Computed properties of CaNiAu (Imma)

The starting structure is a guess, made by putting other elements into a known structure and scaling its cell.

Method
The geometry is from r2SCAN (our DFT code, 500 eV cutoff) under symmetry constraints. Values from PBEsol (our DFT code) follow a separate relaxation.

Computing times, on virtual CPUs of a shared AMD EPYC server
Method | k-points | One run
r2SCAN (our DFT code) | 9×9×9 | 63 s on 1 CPU
PBEsol (our DFT code) | 9×9×9 | 38 s on 1 CPU
MS-PBEl (VASP) | 9×9×9 | not given
r2SCAN+rVV10 (VASP) | 9×9×9 | not given
HSE06 (our DFT code) | 7×7×7 | 42 s on 6 CPUs
HSEsol (our DFT code) | 7×7×7 | 45 s on 6 CPUs
PBEsol+DMFT (w2dynamics) | 8×8×8 | not given
One run is the wall time to compute the 6-atom cell from scratch, at fixed geometry with those k-points, plus any analysis of its bands, orbitals and charges, which differs between methods. DMFT's k-points and times are for primitive cells, which can have fewer atoms, and one run covers its bands and all the iterations of its loop.

The properties listed below are for a state with no moment on Ni. The plasma energy is the unscreened one, from the bands' slopes on the Fermi surface, which was sampled on a fine grid of its own, and not on the k-mesh. It is not the plasmon's energy, which is shifted by transitions between bands. Among metals that have been measured, Drude fits to optical data mostly come within 10% of such values for simple and noble metals. They are up to about 40% lower for transition metals and their compounds, and lower still for strongly correlated ones. The mean over directions is a root mean square. Spin-orbit coupling can matter with Au: in tests on metals with 5d elements, it lowered the plasma energy by 5% typically and 17% at most. The resistivity is only the part that phonons cause in a perfect, ordered crystal, by the Boltzmann equation with harmonic phonons and no thermal expansion. In tests, half of 74 compounds measured 1.1 to 2 times r2SCAN's value, or 1.2 to 2.1 times PBEsol's, in part from their defects. A quarter measured more, carbides often several times as much, and a few about a third less than was computed. Spin-orbit coupling is left out, and can matter with Au: in tests with Ta, W, Re, Ir and Pt, leaving it out put the resistivity 4 to 36% low. The mean over directions is the inverse of the mean conductivity, and is near a polycrystal's value.

Structure
The crystal is orthorhombic (Imma). Its primitive cell in POSCAR format:
CaNiAu
1.0
-2.8064 2.6149 3.6656
2.8064 -2.6149 3.6656
2.8064 2.6149 -3.6656
Ca Ni Au
2 2 2
Direct
0.3842 0.6342 0.75
0.6158 0.3658 0.25
0.5 0 0.5
0 0 0
0 0.5 0
0 0 0.5

Properties
Method | Formation energy (eV/atom) | Volume per atom (Å³) | Resistivity from phonons at 300 K (mean over directions), in μΩ cm | Drude plasma energy (mean over directions), in eV
r2SCAN | −0.437 | 17.93 | 17.6 | 3.42
PBEsol | −0.450 | 17.51 | 15.8 | 3.15

It has no band gap in r2SCAN. It has none in HSE06 or HSEsol either. Dynamical mean-field theory (PBEsol+DMFT in w2dynamics; U = 8.5 eV and J = 0.93 eV on Ni d) describes the paramagnet at 600 K. Such results depend on U and J. The paramagnet is a Fermi liquid. It has a mass enhancement of 1.3 and no large unscreened d moment.

Stability
At 0 K, r2SCAN finds no imaginary vibration in a supercell of 48 atoms.